Relaxed structures from a DFT study of F at the asymmetric 70° grain boundary (10 -6 -4 1)/(8 -6 -2 -9) in hcp Ru

They can include metastable forms and reference structures, such as a clean host or a free molecule. Learned potentials proposed many of the starting structures, and made any amorphous part.

A form of the boundary (F16Ru236), relaxed in r2SCAN:
252
Lattice="9.7382 0 0.0001 4.1066 10.3436 -0.0079 4.6633 -0.7387 33.625" pbc="T T T"
Ru 10.291 10.171 0.022
Ru 3.925 8.483 0.242
Ru 6.545 8.146 0.29
Ru 9.913 6.443 0.516
Ru 2.803 6.109 0.554
Ru 8.791 4.074 0.822
Ru 6.172 4.417 0.78
Ru 2.435 2.386 1.04
Ru 5.059 2.04 1.097
Ru 8.415 0.357 1.341
Ru 1.313 0.007 1.372
Ru 11.412 8.313 1.614
Ru 8.788 8.651 1.589
Ru 5.054 6.626 1.845
Ru 7.666 6.283 1.892
Ru 11.048 4.602 2.132
Ru 3.936 4.261 2.159
Ru 9.922 2.241 2.438
Ru 7.298 2.565 2.426
Ru 3.561 0.527 2.65
Ru 6.162 0.169 2.705
Ru 13.649 8.821 2.931
Ru 6.537 8.494 2.981
Ru 12.55 6.447 3.224
Ru 9.924 6.798 3.214
Ru 8.818 4.424 3.539
Ru 6.202 4.751 3.503
Ru 2.422 2.737 3.723
Ru 5.045 2.389 3.782
Ru 1.293 0.373 3.945
Ru 8.429 0.693 3.923
Ru 11.401 8.673 4.314
Ru 8.799 8.991 4.283
Ru 7.673 6.633 4.579
Ru 5.066 6.966 4.589
Ru 3.955 4.538 4.848
Ru 11.085 4.917 4.835
Ru 9.921 2.579 5.071
Ru 7.281 2.948 5.08
Ru 6.093 0.554 5.3
Ru 3.532 0.843 5.287
Ru 13.658 9.159 5.527
Ru 6.51 8.895 5.616
Ru 12.582 6.861 5.839
Ru 9.927 7.198 5.894
Ru 8.856 4.914 6.158
Ru 6.149 5.125 6.23
F 9.858 0.748 6.381
Ru 2.487 2.984 6.36
Ru 5.059 2.716 6.518
F 7.285 0.55 6.875
Ru 11.475 8.891 6.934
Ru 8.525 9.588 7.034
F 8.11 2.666 7.066
Ru 7.621 7.158 7.116
Ru 2.033 0.43 7.353
Ru 3.818 4.911 7.4
Ru 4.995 7.316 7.356
Ru 10.902 4.513 7.821
F 5.015 1.14 8.002
Ru 12.017 6.807 8.24
F 12.933 9.653 8.28
F 10.095 1.596 8.504
Ru 8.255 4.203 8.463
Ru 9.432 6.504 8.641
F 10.236 9.329 8.698
Ru 5.686 3.857 8.869
F 7.457 1.265 9.12
Ru 6.521 8.711 9.074
Ru 6.765 6.149 9.22
Ru 3.046 3.41 9.315
Ru 3.443 0.777 9.484
Ru 13.61 8.323 9.686
Ru 4.217 5.735 9.76
Ru 10.172 3.106 9.928
Ru 10.638 0.368 10.101
Ru 11.307 5.356 10.278
Ru 10.88 7.978 10.268
Ru 7.534 2.72 10.515
Ru 7.972 0.026 10.671
Ru 8.698 5.006 10.821
Ru 8.286 7.62 10.764
Ru 4.951 2.328 11.006
Ru 9.401 10.045 11.107
Ru 5.673 7.306 11.281
Ru 6.072 4.663 11.371
Ru 12.083 1.923 11.557
Ru 6.826 9.671 11.561
Ru 12.796 6.939 11.788
Ru 13.184 4.293 11.859
Ru 9.445 1.572 12.13
Ru 13.928 9.318 12.123
Ru 10.563 3.912 12.412
Ru 10.204 6.571 12.369
Ru 6.801 1.195 12.645
Ru 11.321 8.943 12.688
Ru 7.592 6.187 12.9
Ru 7.943 3.557 12.972
Ru 4.199 0.825 13.163
Ru 8.704 8.568 13.208
Ru 4.947 5.818 13.447
Ru 5.316 3.194 13.475
Ru 11.324 0.462 13.704
Ru 6.075 8.179 13.759
Ru 12.446 2.821 14.02
Ru 12.059 5.443 13.983
Ru 8.708 0.092 14.253
Ru 13.185 7.814 14.29
Ru 9.436 5.074 14.519
Ru 9.825 2.461 14.559
Ru 6.082 -0.28 14.783
Ru 10.559 7.442 14.837
Ru 6.814 4.704 15.046
Ru 7.194 2.086 15.096
Ru 7.567 9.691 15.314
Ru 7.936 7.086 15.363
Ru 4.575 1.723 15.628
Ru 4.199 4.346 15.581
Ru 5.319 6.719 15.891
Ru 14.679 9.326 15.851
Ru 11.319 3.976 16.118
Ru 11.695 1.352 16.162
Ru 12.436 6.344 16.429
Ru 12.06 8.957 16.385
Ru 9.074 0.991 16.704
Ru 8.696 3.604 16.656
Ru 9.434 8.588 16.92
Ru 9.813 5.975 16.969
Ru 6.448 0.622 17.239
Ru 6.072 3.235 17.196
Ru 7.189 5.603 17.506
Ru 6.814 8.227 17.462
Ru 13.189 2.86 17.733
Ru 3.829 0.253 17.773
Ru 14.309 5.233 18.043
Ru 13.933 7.857 17.997
Ru 10.941 -0.112 18.311
Ru 10.572 2.493 18.261
Ru 11.314 7.493 18.529
Ru 11.695 4.876 18.578
Ru 7.949 2.137 18.787
Ru 12.426 9.86 18.842
Ru 9.073 4.505 19.105
Ru 8.684 7.118 19.066
Ru 5.323 1.765 19.334
Ru 9.801 9.487 19.371
Ru 6.449 4.137 19.642
Ru 6.063 6.758 19.604
Ru 12.433 1.4 19.866
Ru 7.184 9.117 19.921
Ru 13.192 6.385 20.15
Ru 13.561 3.762 20.177
Ru 9.804 1.012 20.416
Ru 14.309 8.754 20.461
Ru 10.917 3.393 20.724
Ru 10.566 6.022 20.653
Ru 7.188 0.636 20.936
Ru 11.708 8.384 20.98
Ru 7.946 5.667 21.212
Ru 8.304 3.008 21.256
Ru 4.581 0.262 21.501
Ru 9.063 8.007 21.495
Ru 5.712 2.64 21.836
Ru 5.324 5.287 21.765
Ru 11.683 -0.091 22.063
Ru 6.426 7.656 22.067
Ru 12.835 2.273 22.344
Ru 12.436 4.916 22.253
Ru 9.108 -0.466 22.517
Ru 13.557 7.251 22.618
Ru 9.811 4.573 22.803
Ru 10.222 1.96 22.861
Ru 10.536 9.554 22.953
Ru 10.975 6.859 23.11
Ru 7.201 4.223 23.347
Ru 7.628 1.601 23.356
Ru 7.87 9.211 23.524
Ru 8.336 6.473 23.696
Ru 4.899 1.256 23.938
Ru 14.291 3.844 23.864
Ru 15.066 8.803 24.14
Ru 15.462 6.169 24.31
Ru 11.744 3.43 24.404
Ru 11.987 0.868 24.55
F 11.051 8.314 24.505
Ru 12.823 5.722 24.755
F 8.272 0.251 24.926
Ru 9.076 3.076 24.983
F 8.413 7.983 25.121
Ru 10.253 5.376 25.161
F 5.575 -0.074 25.344
Ru 6.491 2.772 25.385
F 13.493 8.439 25.622
Ru 7.606 5.067 25.803
Ru 14.69 4.668 26.225
Ru 13.514 2.263 26.268
Ru 16.476 9.149 26.272
Ru 10.888 2.422 26.508
Ru 9.983 -0.008 26.591
F 10.399 6.913 26.559
Ru 7.034 0.688 26.691
F 11.223 9.029 26.749
Ru 13.45 6.863 27.106
F 8.65 8.831 27.244
Ru 16.021 6.595 27.264
Ru 12.359 4.454 27.395
Ru 9.653 4.665 27.467
Ru 8.581 2.381 27.731
Ru 5.926 2.719 27.785
Ru 11.998 0.685 28.008
Ru 4.851 0.42 28.098
Ru 14.976 8.736 28.338
Ru 12.415 9.025 28.324
Ru 11.227 6.631 28.544
Ru 8.587 7 28.553
Ru 7.424 4.662 28.789
Ru 14.553 5.042 28.777
Ru 13.442 2.613 29.035
Ru 10.835 2.947 29.046
Ru 9.709 0.588 29.341
Ru 7.108 0.906 29.31
Ru 10.079 8.886 29.701
Ru 17.215 9.206 29.679
Ru 13.463 7.19 29.842
Ru 16.086 6.842 29.902
Ru 12.306 4.828 30.121
Ru 9.691 5.155 30.085
Ru 8.584 2.782 30.411
Ru 5.958 3.132 30.4
Ru 11.971 1.086 30.644
Ru 4.86 0.758 30.694
Ru 12.346 9.41 30.919
Ru 14.947 9.052 30.975
Ru 11.211 7.014 31.199
Ru 8.586 7.338 31.187
Ru 7.461 4.977 31.492
Ru 14.573 5.319 31.465
Ru 10.842 3.296 31.732
Ru 13.455 2.953 31.779
Ru 9.721 0.928 32.036
Ru 7.096 1.266 32.01
Ru 10.093 9.222 32.283
Ru 17.196 9.572 32.252
Ru 13.449 7.539 32.527
Ru 16.074 7.193 32.585
Ru 12.337 5.162 32.844
Ru 9.718 5.505 32.803
Ru 8.595 3.136 33.108
Ru 15.705 3.47 33.07
Ru 11.963 1.433 33.334
Ru 14.584 1.096 33.382
Ru 8.218 -0.592 33.602

A form of the boundary (F16Ru238), relaxed in r2SCAN:
254
Lattice="9.7382 0 0.0068 4.1066 10.3436 -0.0061 1.4541 -9.636 33.9981" pbc="T T T"
Ru 10.282 10.178 0.022
Ru 3.923 8.476 0.247
Ru 6.541 8.144 0.286
Ru 9.919 6.448 0.509
Ru 2.801 6.107 0.564
Ru 8.797 4.071 0.825
Ru 6.171 4.413 0.778
Ru 2.433 2.376 1.042
Ru 5.055 2.037 1.086
Ru 8.422 0.345 1.304
Ru 1.312 -0.001 1.35
Ru 11.418 8.316 1.617
Ru 8.792 8.657 1.577
Ru 7.676 6.28 1.883
Ru 5.044 6.627 1.862
Ru 11.046 4.586 2.122
Ru 3.923 4.251 2.172
Ru 9.924 2.216 2.427
Ru 7.291 2.563 2.409
Ru 6.181 0.181 2.72
Ru 3.557 0.53 2.673
Ru 6.544 8.492 2.979
Ru 13.653 8.841 2.951
Ru 12.54 6.464 3.245
Ru 9.931 6.801 3.181
Ru 8.813 4.434 3.493
Ru 6.175 4.775 3.465
Ru 5.045 2.405 3.803
Ru 2.424 2.74 3.755
Ru 1.308 0.361 4.033
Ru 8.41 0.696 4.011
Ru 11.395 8.671 4.333
Ru 8.789 9.001 4.289
Ru 7.682 6.629 4.525
Ru 5.058 6.955 4.56
Ru 3.94 4.599 4.864
Ru 11.072 4.922 4.855
Ru 7.298 2.885 5.049
Ru 9.923 2.54 5.104
Ru 3.552 0.852 5.303
Ru 6.134 0.545 5.354
Ru 2.431 -1.503 5.62
Ru 9.563 -1.125 5.58
Ru 9.937 7.126 5.902
Ru 12.57 6.89 5.954
Ru 6.211 5.128 6.094
Ru 8.832 4.733 6.177
Ru 5.023 2.764 6.424
Ru 2.416 3.104 6.392
Ru 1.312 0.699 6.625
Ru 8.379 1.056 6.592
Ru 7.233 -1.35 6.961
Ru 4.605 -1.11 6.955
Ru 7.715 6.894 7.138
Ru 5.158 7.574 7.416
Ru 4.072 5.228 7.502
Ru 11.091 5.258 7.556
Ru 9.903 2.899 7.713
F 6.333 2.796 7.936
F 3.688 2.587 8.169
F 9.658 0.087 8.3
F 2.241 0.806 8.438
Ru 12.524 7.35 8.443
F 4.525 0.058 8.531
F 7.095 -0.247 8.727
Ru 8.796 4.989 8.704
Ru 9.855 7.345 8.67
F 8.297 1.999 9.02
Ru 6.216 4.547 9.055
Ru 2.905 -1.004 9.318
Ru 7.247 6.872 9.514
Ru 3.489 4.109 9.669
Ru 10.005 -1.353 9.817
F 5.506 1.634 9.812
Ru 4.686 6.415 9.862
Ru 10.665 3.786 10.104
Ru 11.049 1.159 10.302
Ru 7.271 -1.616 10.384
Ru 11.719 6.101 10.438
Ru 8.04 3.449 10.645
Ru 8.455 0.754 10.816
Ru 4.646 -1.977 10.975
Ru 9.187 5.761 11.057
Ru 5.375 3.103 11.188
Ru 5.804 0.387 11.368
Ru 1.996 -2.327 11.469
Ru 6.523 5.363 11.522
Ru 3.17 0.025 11.798
Ru 12.532 2.639 11.779
Ru 9.159 -2.671 11.955
Ru 3.883 4.994 12.047
Ru 10.265 -0.299 12.305
Ru 9.917 2.302 12.291
Ru 6.581 -3.066 12.537
Ru 11.035 4.656 12.643
Ru 7.661 -0.672 12.837
Ru 7.302 1.921 12.847
Ru 3.932 -3.422 13.098
Ru 8.392 4.282 13.123
Ru 5.059 -1.065 13.398
Ru 4.642 1.538 13.367
Ru 1.3 -3.815 13.644
Ru 5.78 3.899 13.666
Ru 2.426 -1.43 13.923
Ru 11.773 1.175 13.905
Ru 12.907 3.54 14.214
Ru 12.53 6.162 14.168
Ru 9.158 0.818 14.443
Ru 9.542 -1.819 14.474
Ru 10.275 3.182 14.745
Ru 9.892 5.8 14.704
Ru 6.918 -2.173 15.028
Ru 6.547 0.447 14.961
Ru 7.274 5.43 15.228
Ru 7.659 2.818 15.285
Ru 3.923 0.072 15.507
Ru 4.289 -2.547 15.56
Ru 5.035 2.444 15.816
Ru 4.662 5.061 15.755
Ru 11.034 -0.296 16.042
Ru 1.673 -2.902 16.083
Ru 11.78 4.695 16.313
Ru 12.156 2.072 16.357
Ru 8.792 -3.272 16.622
Ru 8.413 -0.668 16.576
Ru 9.157 4.326 16.842
Ru 9.535 1.709 16.892
Ru 5.788 -1.031 17.11
Ru 6.165 -3.648 17.16
Ru 6.909 1.346 17.426
Ru 6.531 3.95 17.379
Ru 3.166 -1.394 17.645
Ru 3.542 -4.016 17.689
Ru 13.65 3.581 17.919
Ru 4.289 0.974 17.96
Ru 10.661 -4.382 18.246
Ru 10.288 -1.766 18.186
Ru 11.033 3.226 18.441
Ru 11.4 0.606 18.494
Ru 7.663 -2.14 18.717
Ru 8.049 -4.752 18.774
Ru 8.776 0.231 19.04
Ru 8.404 2.851 18.974
Ru 5.43 -5.122 19.297
Ru 5.047 -2.503 19.256
Ru 5.78 2.498 19.528
Ru 6.165 -0.14 19.558
Ru 2.793 -5.484 19.834
Ru 2.415 -2.862 19.788
Ru 3.549 -0.497 20.097
Ru 12.897 2.109 20.078
Ru 9.543 -3.221 20.336
Ru 14.022 4.494 20.358
Ru 10.68 -0.86 20.634
Ru 10.263 1.744 20.603
Ru 6.931 -3.604 20.879
Ru 11.39 4.1 20.903
Ru 8.02 -1.243 21.155
Ru 7.661 1.351 21.164
Ru 4.288 -3.977 21.359
Ru 8.741 3.744 21.465
Ru 5.405 -1.624 21.711
Ru 5.057 0.978 21.697
Ru 1.701 -4.315 21.948
Ru 6.164 3.349 22.047
Ru 2.791 -1.961 22.223
Ru 12.152 0.654 22.203
Ru 8.799 -4.685 22.48
Ru 13.327 3.005 22.533
Ru 9.518 0.292 22.634
Ru 9.948 -2.425 22.814
Ru 6.135 -5.082 22.945
Ru 10.676 2.656 23.026
Ru 6.868 -0.076 23.186
Ru 7.282 -2.771 23.357
Ru 3.604 -5.423 23.563
Ru 8.051 2.294 23.618
Ru 4.274 -0.481 23.699
Ru 4.658 -3.107 23.897
Ru 10.637 -5.736 24.14
F 9.816 -0.955 24.189
Ru 5.318 2.031 24.184
Ru 11.833 -3.431 24.333
Ru 8.075 -6.194 24.488
Ru 12.417 1.682 24.684
Ru 9.107 -3.869 24.946
F 7.026 -1.32 24.982
Ru 5.468 -6.666 25.331
Ru 6.527 -4.311 25.297
F 8.227 0.925 25.275
F 10.797 0.62 25.471
Ru 2.799 -6.672 25.559
F 13.081 -0.128 25.564
F 5.664 0.591 25.702
F 11.634 -1.909 25.833
F 8.99 -2.118 26.066
Ru 5.42 -2.221 26.288
Ru 4.231 -4.579 26.445
Ru 11.251 -4.55 26.5
Ru 10.164 -6.896 26.586
Ru 7.607 -6.216 26.864
Ru 10.717 1.789 27.047
Ru 8.089 2.028 27.041
Ru 6.944 -0.378 27.409
Ru 4.272 -0.021 27.37
Ru 12.906 -2.425 27.61
Ru 10.299 -2.086 27.578
Ru 6.49 -4.055 27.825
Ru 9.112 -4.45 27.907
Ru 2.753 -6.211 28.048
Ru 5.385 -6.447 28.1
Ru 5.76 1.803 28.422
Ru 12.892 2.181 28.382
Ru 9.189 0.133 28.648
Ru 11.771 -0.174 28.698
Ru 5.399 -1.861 28.897
Ru 8.024 -2.207 28.953
Ru 4.251 -4.243 29.147
Ru 11.383 -3.92 29.138
Ru 10.265 -6.277 29.442
Ru 7.641 -5.95 29.477
Ru 6.534 -8.323 29.712
Ru 3.927 -7.993 29.669
Ru 6.912 -0.018 29.99
Ru 14.014 0.318 29.969
Ru 12.898 -2.062 30.247
Ru 10.277 -1.726 30.198
Ru 9.147 -4.096 30.537
Ru 6.51 -3.755 30.509
Ru 5.391 -6.122 30.821
Ru 2.782 -5.785 30.756
Ru 8.779 -7.814 31.023
Ru 1.669 -8.163 31.05
Ru 11.765 0.148 31.329
Ru 9.142 0.497 31.281
Ru 8.031 -1.885 31.592
Ru 5.398 -1.537 31.575
Ru 11.4 -3.573 31.83
Ru 4.276 -3.908 31.879
Ru 10.279 -5.949 32.14
Ru 7.647 -5.602 32.119
Ru 6.53 -7.978 32.425
Ru 3.904 -7.638 32.385
Ru 6.901 0.333 32.698
Ru 14.01 0.68 32.651
Ru 10.267 -1.358 32.916
Ru 12.89 -1.698 32.959
Ru 9.152 -3.734 33.223
Ru 6.525 -3.393 33.176
Ru 12.521 -5.429 33.438
Ru 5.403 -5.77 33.492
Ru 8.781 -7.465 33.716
Ru 11.4 -7.797 33.754
Ru 5.04 -9.499 33.98

A form of the boundary (F16Ru234), relaxed in r2SCAN:
250
Lattice="9.7382 0 -0.005 4.1066 10.3436 -0.0068 4.1851 -0.8739 33.4647" pbc="T T T"
Ru 10.293 10.171 0.022
Ru 3.926 8.488 0.247
Ru 6.546 8.147 0.28
Ru 2.804 6.107 0.544
Ru 9.91 6.446 0.514
Ru 8.794 4.072 0.825
Ru 6.175 4.414 0.782
Ru 2.424 2.378 1.044
Ru 5.049 2.04 1.101
Ru 8.43 0.361 1.338
Ru 1.314 0.015 1.376
Ru 11.421 8.312 1.634
Ru 8.789 8.658 1.585
Ru 5.053 6.625 1.836
Ru 7.662 6.284 1.893
Ru 11.049 4.588 2.131
Ru 3.939 4.248 2.153
Ru 7.298 2.57 2.422
Ru 9.927 2.233 2.451
Ru 6.171 0.191 2.687
Ru 3.552 0.521 2.673
Ru 3.941 8.832 2.946
Ru 6.532 8.492 2.963
Ru 12.551 6.448 3.2
Ru 9.918 6.776 3.198
Ru 8.797 4.436 3.538
Ru 6.186 4.753 3.502
Ru 2.435 2.712 3.728
Ru 5.056 2.368 3.791
Ru 8.426 0.709 3.939
Ru 1.261 0.4 4.072
Ru 11.413 8.65 4.216
Ru 8.804 8.972 4.187
Ru 7.678 6.653 4.58
Ru 5.058 6.975 4.557
Ru 3.933 4.576 4.841
Ru 11.061 4.935 4.843
Ru 9.908 2.616 5.092
Ru 7.255 2.952 5.081
Ru 6.224 0.498 5.311
Ru 3.586 0.799 5.29
Ru 6.443 8.882 5.58
Ru 13.657 9.207 5.63
Ru 12.57 6.81 5.775
Ru 9.952 7.237 5.893
Ru 8.814 4.929 6.13
F 8.107 0.267 6.276
Ru 2.439 2.922 6.338
Ru 6.122 5.152 6.267
Ru 5.015 2.726 6.483
F 10.029 9.276 6.723
Ru 1.649 0.514 6.986
F 7.676 2.482 7.08
Ru 7.547 7.212 7.114
Ru 4.907 7.275 7.284
Ru 3.629 4.885 7.367
Ru 8.036 9.734 7.419
Ru 10.775 4.494 7.746
F 4.905 1.212 7.99
F 12.248 8.935 8.005
Ru 11.745 6.842 8.114
F 9.804 1.302 8.183
Ru 8.006 4.114 8.343
Ru 9.237 6.395 8.583
Ru 5.453 3.79 8.838
F 7.295 1.074 8.984
Ru 6.253 8.692 8.988
F 9.701 9.401 9.04
Ru 6.517 6.08 9.121
Ru 2.812 3.354 9.278
Ru 3.164 0.795 9.383
Ru 13.356 8.278 9.598
Ru 3.991 5.688 9.724
Ru 9.945 2.992 9.796
Ru 10.367 0.349 9.988
Ru 11.079 5.303 10.197
Ru 10.629 7.896 10.222
Ru 7.293 2.602 10.399
Ru 7.736 -0.042 10.602
Ru 8.453 4.903 10.721
Ru 8.027 7.532 10.695
Ru 4.705 2.265 10.948
Ru 9.159 9.974 11.013
Ru 5.435 7.246 11.208
Ru 5.843 4.595 11.29
Ru 11.815 1.884 11.508
Ru 6.561 9.625 11.478
Ru 12.55 6.881 11.725
Ru 12.939 4.242 11.797
Ru 9.203 1.507 12.039
Ru 13.693 9.254 12.028
Ru 10.31 3.85 12.31
Ru 9.951 6.5 12.29
Ru 6.544 1.13 12.571
Ru 11.072 8.88 12.624
Ru 7.353 6.12 12.819
Ru 7.697 3.482 12.879
Ru 3.944 0.759 13.088
Ru 8.452 8.51 13.124
Ru 5.069 3.131 13.404
Ru 4.707 5.759 13.37
Ru 11.077 0.402 13.63
Ru 5.83 8.122 13.676
Ru 11.813 5.381 13.901
Ru 12.193 2.771 13.951
Ru 8.461 0.03 14.175
Ru 12.94 7.752 14.212
Ru 9.189 5.009 14.436
Ru 9.576 2.397 14.478
Ru 5.831 -0.342 14.706
Ru 10.308 7.38 14.758
Ru 6.947 2.024 15.016
Ru 6.57 4.638 14.964
Ru 7.319 9.629 15.233
Ru 7.69 7.02 15.282
Ru 3.952 4.282 15.503
Ru 4.327 1.664 15.551
Ru 5.074 6.654 15.811
Ru 14.433 9.266 15.771
Ru 11.07 3.913 16.044
Ru 11.445 1.293 16.086
Ru 12.187 6.282 16.347
Ru 11.812 8.897 16.306
Ru 8.827 0.93 16.625
Ru 8.447 3.541 16.579
Ru 9.186 8.525 16.842
Ru 9.565 5.914 16.887
Ru 5.826 3.172 17.119
Ru 6.2 0.558 17.161
Ru 6.943 5.541 17.422
Ru 6.568 8.162 17.381
Ru 3.58 0.189 17.695
Ru 12.939 2.801 17.655
Ru 13.685 7.791 17.916
Ru 14.061 5.173 17.964
Ru 10.694 -0.175 18.234
Ru 10.322 2.435 18.184
Ru 11.443 4.816 18.502
Ru 11.065 7.43 18.45
Ru 7.705 2.074 18.708
Ru 12.181 9.796 18.76
Ru 8.823 4.446 19.03
Ru 8.436 7.058 18.989
Ru 5.072 1.702 19.254
Ru 9.552 9.425 19.291
Ru 5.82 6.683 19.515
Ru 6.2 4.074 19.565
Ru 12.183 1.332 19.79
Ru 6.936 9.053 19.837
Ru 13.305 3.696 20.097
Ru 12.944 6.324 20.063
Ru 9.56 0.945 20.343
Ru 14.069 8.696 20.378
Ru 10.66 3.334 20.647
Ru 10.316 5.972 20.587
Ru 6.94 0.575 20.843
Ru 11.469 8.324 20.895
Ru 8.062 2.955 21.176
Ru 7.703 5.605 21.156
Ru 4.32 0.2 21.438
Ru 8.81 7.948 21.427
Ru 5.463 2.573 21.741
Ru 5.073 5.213 21.67
Ru 11.451 -0.171 21.988
Ru 6.197 7.571 21.959
Ru 12.17 4.859 22.176
Ru 12.578 2.209 22.259
Ru 8.853 -0.519 22.453
Ru 13.308 7.189 22.518
Ru 9.56 4.552 22.745
Ru 9.986 1.923 22.771
Ru 10.277 9.496 22.865
Ru 10.719 6.852 23.068
Ru 7.383 1.558 23.244
Ru 6.934 4.151 23.27
Ru 7.645 9.106 23.478
Ru 14.022 3.766 23.743
Ru 8.068 6.463 23.67
Ru 4.657 1.177 23.869
Ru 14.849 8.659 24.084
Ru 15.2 6.1 24.188
Ru 11.496 3.374 24.345
F 8.311 0.053 24.427
Ru 11.76 0.763 24.478
F 10.718 8.38 24.483
Ru 12.56 5.664 24.629
Ru 8.775 3.06 24.883
Ru 10.006 5.341 25.124
F 8.209 8.153 25.284
Ru 6.267 2.613 25.352
F 5.765 0.52 25.461
F 13.107 8.242 25.476
Ru 7.237 4.961 25.72
Ru 9.977 -0.28 26.047
Ru 14.383 4.569 26.099
Ru 13.105 2.18 26.182
Ru 10.466 2.243 26.352
F 10.337 6.973 26.387
Ru 16.363 8.94 26.481
F 7.984 0.179 26.744
Ru 12.998 6.728 26.984
Ru 15.574 6.532 27.129
Ru 11.891 4.303 27.199
F 9.905 9.188 27.19
Ru 9.199 4.526 27.337
Ru 8.06 2.217 27.574
Ru 5.442 2.645 27.691
Ru 4.356 0.247 27.837
Ru 11.569 0.572 27.886
Ru 14.426 8.656 28.176
Ru 11.789 8.957 28.156
Ru 10.758 6.502 28.385
Ru 8.105 6.838 28.375
Ru 6.952 4.52 28.623
Ru 14.08 4.878 28.625
Ru 12.954 2.48 28.91
Ru 10.335 2.802 28.886
Ru 9.209 0.482 29.279
Ru 6.6 0.804 29.25
Ru 16.752 9.054 29.395
Ru 9.587 8.746 29.527
Ru 15.578 6.742 29.738
Ru 12.957 7.086 29.676
Ru 9.215 5.018 29.928
Ru 11.826 4.702 29.964
Ru 8.095 2.679 30.269
Ru 5.462 3.006 30.267
Ru 14.072 0.622 30.52
Ru 11.48 0.963 30.503
Ru 14.46 8.933 30.793
Ru 11.841 9.263 30.78
Ru 10.715 6.885 31.044
Ru 8.085 7.221 31.016
Ru 6.964 4.867 31.335
Ru 14.073 5.207 31.313
Ru 12.96 2.829 31.63
Ru 10.351 3.171 31.573
Ru 6.592 1.142 31.832
Ru 9.223 0.797 31.881
Ru 9.583 9.094 32.128
Ru 16.698 9.44 32.091
Ru 15.589 7.076 32.423
Ru 12.963 7.414 32.365
Ru 9.219 5.383 32.641
Ru 11.837 5.041 32.684
Ru 15.209 3.348 32.923
Ru 8.103 3.009 32.953
Ru 14.087 0.967 33.219
Ru 11.467 1.307 33.187
Ru 7.719 -0.717 33.445
